Relaxed structures from a DFT study of the Σ9 (114)[1-10] symmetric tilt grain boundary in rock-salt TiC

They can include metastable forms and reference structures, such as a clean host or a free molecule. Learned potentials proposed many of the starting structures, and made any amorphous part.

One form of the boundary (48 C and 48 Ti atoms), relaxed in r2SCAN:
96
Lattice="3.0601 0 0 0 12.9827 0 0 0 25.0507" pbc="T T T"
C 0.765 7.207 0.061
C 2.295 2.159 0.468
Ti 2.295 8.657 0.537
Ti 0.765 3.61 0.99
C 0.765 10.1 0.991
Ti 2.295 11.542 1.431
C 2.295 5.052 1.576
C 0.765 12.977 1.976
Ti 0.765 6.481 2.112
Ti 2.295 1.445 2.402
C 2.295 7.926 2.639
C 0.765 2.871 3
Ti 0.765 9.4 3.015
Ti 2.295 4.285 3.511
C 2.295 10.884 3.535
Ti 0.765 12.3 3.914
C 0.765 5.709 4.279
C 2.295 0.691 4.599
Ti 2.295 7.334 4.664
Ti 0.765 2.002 4.87
C 0.765 8.765 5.066
C 0.765 4.737 5.284
Ti 2.295 10.216 5.444
Ti 2.295 3.725 6.547
C 0.765 11.228 6.708
C 0.765 2.273 6.925
Ti 0.765 8.493 7.121
Ti 2.295 0.843 7.327
C 2.295 7.182 7.392
C 0.765 12.201 7.713
Ti 0.765 5.809 8.077
C 2.295 4.392 8.456
Ti 2.295 10.776 8.48
Ti 0.765 2.909 8.976
C 0.765 9.362 8.991
C 2.295 1.435 9.352
Ti 2.295 7.936 9.589
Ti 0.765 12.972 9.879
C 0.765 6.485 10.016
C 2.295 11.544 10.415
Ti 2.295 5.051 10.56
C 0.765 3.609 11
Ti 0.765 10.101 11.001
Ti 2.295 2.166 11.455
C 2.295 8.65 11.523
C 0.765 0.716 11.931
Ti 0.765 7.199 12.089
Ti 2.295 12.275 12.428
C 2.295 5.775 12.586
C 0.765 10.824 12.993
Ti 0.765 4.325 13.062
C 2.295 2.883 13.517
Ti 2.295 9.373 13.516
Ti 0.765 1.44 13.957
C 0.765 7.93 14.102
C 2.295 0.006 14.501
Ti 2.295 6.502 14.637
Ti 0.765 11.538 14.928
C 0.765 5.057 15.164
Ti 2.295 3.582 15.541
C 2.295 10.112 15.525
Ti 0.765 8.698 16.037
C 0.765 2.099 16.06
Ti 2.295 0.682 16.439
C 2.295 7.273 16.804
C 0.765 12.292 17.124
Ti 0.765 5.649 17.189
Ti 2.295 10.981 17.395
C 2.295 4.218 17.592
C 2.295 8.246 17.809
Ti 0.765 2.767 17.969
Ti 0.765 9.258 19.073
C 2.295 1.754 19.233
C 2.295 10.709 19.45
Ti 2.295 4.49 19.647
C 0.765 5.801 19.918
Ti 0.765 12.14 19.853
C 2.295 0.782 20.238
Ti 2.295 7.174 20.603
Ti 0.765 2.207 21.005
C 0.765 8.59 20.982
C 2.295 3.621 21.517
Ti 2.295 10.074 21.501
C 0.765 11.548 21.878
Ti 0.765 5.047 22.114
Ti 2.295 0.011 22.405
C 2.295 6.497 22.541
C 0.765 1.439 22.94
Ti 0.765 7.932 23.085
Ti 2.295 2.882 23.526
C 2.295 9.374 23.525
C 0.765 4.332 24.049
Ti 0.765 10.817 23.98
C 2.295 12.267 24.456
Ti 2.295 5.784 24.614
Ti 0.765 0.708 24.953

One form of the boundary (46 C and 46 Ti atoms), relaxed in r2SCAN:
92
Lattice="3.0601 0 0 0 12.9827 0 0 0 24.1659" pbc="T T T"
Ti 2.295 10.547 0.012
Ti 0.765 5.504 0.362
C 0.765 11.99 0.478
Ti 2.295 0.446 0.916
C 2.295 6.945 0.924
C 0.765 1.897 1.362
Ti 0.765 8.376 1.491
Ti 2.295 3.357 1.815
C 2.295 9.814 2.05
C 0.765 4.796 2.364
Ti 0.765 11.255 2.549
Ti 2.295 6.235 2.934
C 2.295 12.699 3.043
Ti 0.765 1.197 3.339
C 0.765 7.664 3.584
C 2.295 2.662 3.822
Ti 2.295 9.097 4.024
Ti 0.765 4.067 4.279
C 0.765 10.529 4.682
C 2.295 5.539 4.886
Ti 2.295 12.092 5.066
C 0.765 0.515 5.549
Ti 0.765 6.819 5.524
Ti 2.295 1.884 5.692
C 0.765 9.743 5.826
C 2.295 4.78 6.059
Ti 0.765 3.769 7.228
Ti 2.295 8.798 7.249
C 2.295 2.397 7.637
C 0.765 7.426 7.726
Ti 0.765 0.912 8.032
C 2.295 12.493 8.411
Ti 2.295 6.052 8.476
C 0.765 4.617 9.004
Ti 0.765 11.137 8.955
C 2.295 9.642 9.231
Ti 2.295 3.127 9.624
Ti 0.765 8.228 9.851
C 0.765 1.69 10.042
C 2.295 6.762 10.388
Ti 2.295 0.279 10.535
C 0.765 11.791 10.934
Ti 0.765 5.331 11.029
Ti 2.295 10.357 11.425
C 2.295 3.889 11.567
C 0.765 8.913 11.879
Ti 0.765 2.435 12.095
Ti 2.295 7.478 12.445
C 2.295 0.993 12.561
C 0.765 6.037 13.007
Ti 0.765 12.537 12.999
C 2.295 11.086 13.445
Ti 2.295 4.607 13.574
Ti 0.765 9.626 13.898
C 0.765 3.169 14.133
C 2.295 8.186 14.447
Ti 2.295 1.728 14.632
Ti 0.765 6.748 15.017
C 0.765 0.283 15.126
Ti 2.295 11.786 15.422
C 2.295 5.319 15.667
C 0.765 10.321 15.905
Ti 0.765 3.886 16.107
Ti 2.295 8.916 16.362
C 2.295 2.454 16.765
C 0.765 7.444 16.968
Ti 0.765 0.891 17.149
Ti 2.295 6.164 17.607
C 2.295 12.468 17.632
Ti 0.765 11.099 17.775
C 2.295 3.24 17.909
C 0.765 8.203 18.142
Ti 0.765 4.184 19.332
Ti 2.295 9.214 19.311
C 0.765 10.586 19.72
C 2.295 5.556 19.809
Ti 2.295 12.07 20.115
C 0.765 0.49 20.494
Ti 0.765 6.931 20.559
Ti 2.295 1.846 21.038
C 2.295 8.366 21.087
C 0.765 3.341 21.314
Ti 0.765 9.856 21.707
Ti 2.295 4.755 21.934
C 2.295 11.293 22.125
C 0.765 6.22 22.471
Ti 0.765 12.703 22.618
C 2.295 1.192 23.017
Ti 2.295 7.651 23.112
Ti 0.765 2.626 23.508
C 0.765 9.094 23.65
C 2.295 4.07 23.962

One form of the boundary (50 C and 50 Ti atoms), relaxed in r2SCAN:
100
Lattice="3.0601 0 0 0 12.9827 0 0 0 26.3229" pbc="T T T"
Ti 0.765 0.926 0.103
C 0.765 7.432 0.103
C 2.295 2.364 0.516
Ti 2.295 8.87 0.651
Ti 0.765 3.805 1.012
C 0.765 10.312 1.173
C 2.295 5.268 1.55
Ti 2.295 11.752 1.69
C 0.765 0.207 2.127
Ti 0.765 6.714 2.084
Ti 2.295 1.635 2.587
C 2.295 8.148 2.7
C 0.765 3.081 3.053
Ti 0.765 9.601 3.201
Ti 2.295 4.53 3.493
C 2.295 11.015 3.743
C 0.765 6.012 4.115
Ti 0.765 12.46 4.237
C 2.295 0.92 4.714
Ti 2.295 7.479 4.66
Ti 0.765 2.373 5.03
C 0.765 8.858 5.355
C 2.295 3.82 5.497
Ti 2.295 10.298 5.748
Ti 0.765 5.186 5.899
C 0.765 11.798 6.277
Ti 2.295 0.327 6.752
C 2.295 6.33 6.979
C 0.765 1.764 7.266
Ti 2.295 3.126 7.415
Ti 0.765 8.201 7.514
C 0.765 11.267 7.541
C 2.295 6.956 8.229
Ti 0.765 5.474 8.813
Ti 2.295 10.492 9.061
C 2.295 4.049 9.246
C 0.765 9.143 9.524
Ti 0.765 2.604 9.859
Ti 2.295 7.689 10.146
C 2.295 1.207 10.242
C 0.765 6.245 10.71
Ti 0.765 12.836 10.786
C 2.295 11.332 10.999
Ti 2.295 4.811 11.298
Ti 0.765 9.887 11.624
C 0.765 3.37 11.787
C 2.295 8.455 12.159
Ti 2.295 1.957 12.339
C 0.765 0.492 12.748
Ti 0.765 7.01 12.703
C 2.295 5.551 13.265
Ti 2.295 12.057 13.264
C 0.765 10.619 13.678
Ti 0.765 4.112 13.812
Ti 2.295 9.178 14.173
C 2.295 2.67 14.335
C 0.765 7.715 14.711
Ti 0.765 1.231 14.852
Ti 2.295 6.269 15.246
C 2.295 12.776 15.289
Ti 0.765 11.348 15.748
C 0.765 4.835 15.862
C 2.295 9.901 16.214
Ti 2.295 3.382 16.363
Ti 0.765 8.453 16.655
C 0.765 1.968 16.905
C 2.295 6.97 17.276
Ti 2.295 0.523 17.398
Ti 0.765 5.504 17.821
C 0.765 12.062 17.875
Ti 2.295 10.61 18.192
C 2.295 4.125 18.516
C 0.765 9.163 18.659
Ti 0.765 2.685 18.909
Ti 2.295 7.797 19.061
C 2.295 1.185 19.438
Ti 0.765 12.655 19.913
C 0.765 6.652 20.14
C 2.295 11.218 20.427
Ti 0.765 9.857 20.577
C 2.295 1.715 20.703
Ti 2.295 4.782 20.675
C 0.765 6.026 21.39
Ti 2.295 7.509 21.975
Ti 0.765 2.491 22.223
C 0.765 8.934 22.408
C 2.295 3.84 22.686
Ti 2.295 10.379 23.021
Ti 0.765 5.294 23.307
C 0.765 11.775 23.404
Ti 2.295 0.147 23.947
C 2.295 6.737 23.871
C 0.765 1.65 24.16
Ti 0.765 8.171 24.459
Ti 2.295 3.095 24.786
C 2.295 9.613 24.949
C 0.765 4.528 25.32
Ti 0.765 11.025 25.5
Ti 2.295 5.973 25.864
C 2.295 12.491 25.91

The cleaved cell (48 C and 48 Ti atoms, net moment 2.1 μB), relaxed in r2SCAN:
96
Lattice="3.0601 0 0 0 12.9827 0 0 0 38.0507" pbc="T T F"
Ti 2.296 3.488 7.022
C 0.766 2.16 7.334
C 0.766 10.857 7.401
Ti 0.766 8.722 7.598
Ti 2.296 0.774 7.928
C 2.296 7.368 7.858
C 0.766 12.08 7.941
Ti 0.766 5.888 8.482
C 2.296 4.388 8.819
Ti 2.296 10.796 9.074
Ti 0.766 2.91 9.468
C 0.766 9.379 9.526
C 2.296 1.429 9.876
Ti 2.296 7.962 10.052
C 0.766 6.498 10.445
Ti 0.766 0.038 10.536
Ti 2.296 5.074 11.003
C 2.296 11.569 10.961
C 0.766 3.629 11.454
Ti 0.766 10.102 11.537
Ti 2.296 2.209 11.986
C 2.296 8.651 12.025
C 0.766 0.738 12.455
Ti 0.766 7.212 12.567
C 2.296 5.787 13.049
Ti 2.296 12.278 12.997
Ti 0.766 4.346 13.541
C 0.766 10.833 13.519
C 2.296 2.905 14.009
Ti 2.296 9.379 14.028
Ti 0.766 1.462 14.484
C 0.766 7.935 14.593
C 2.296 0.021 15.023
Ti 2.296 6.507 15.117
Ti 0.766 11.548 15.458
C 0.766 5.073 15.651
Ti 2.296 3.597 16.036
C 2.296 10.117 16.039
Ti 0.766 8.706 16.536
C 0.766 2.119 16.56
Ti 2.296 0.697 16.958
C 2.296 7.285 17.312
C 0.766 12.305 17.637
Ti 0.766 5.658 17.676
Ti 2.296 10.992 17.911
C 2.296 4.23 18.088
C 2.296 8.263 18.309
Ti 0.766 2.779 18.468
Ti 0.766 9.27 19.583
C 2.296 1.772 19.741
C 2.296 10.722 19.963
Ti 2.296 4.501 20.139
C 0.766 5.814 20.413
Ti 0.766 12.149 20.375
C 2.296 0.793 20.739
Ti 2.296 7.189 21.093
Ti 0.766 2.215 21.515
C 0.766 8.61 21.49
C 2.296 3.626 22.012
Ti 2.296 10.088 22.015
C 0.766 11.565 22.4
Ti 0.766 5.057 22.593
Ti 2.296 0.016 22.934
C 2.296 6.512 23.028
C 0.766 1.444 23.458
Ti 0.766 7.953 23.567
Ti 2.296 2.887 24.023
C 2.296 9.396 24.042
C 0.766 4.342 24.532
Ti 0.766 10.838 24.51
C 2.296 12.278 25.002
Ti 2.296 5.787 25.053
Ti 0.766 0.72 25.484
C 0.766 7.229 25.596
C 2.296 2.16 26.025
Ti 2.296 8.7 26.065
Ti 0.766 3.61 26.514
C 0.766 10.12 26.597
Ti 2.296 11.566 27.048
C 2.296 5.078 27.089
Ti 0.766 6.529 27.515
C 0.766 0.006 27.605
Ti 2.296 1.471 27.998
C 2.296 7.92 28.175
C 0.766 2.888 28.525
Ti 0.766 9.401 28.582
Ti 2.296 4.305 28.977
C 2.296 10.88 29.232
Ti 0.766 12.379 29.569
C 0.766 5.589 30.11
Ti 2.296 7.265 30.122
C 2.296 0.877 30.193
Ti 0.766 2.23 30.452
C 0.766 4.365 30.649
C 0.766 8.651 30.717
Ti 2.296 9.98 31.028
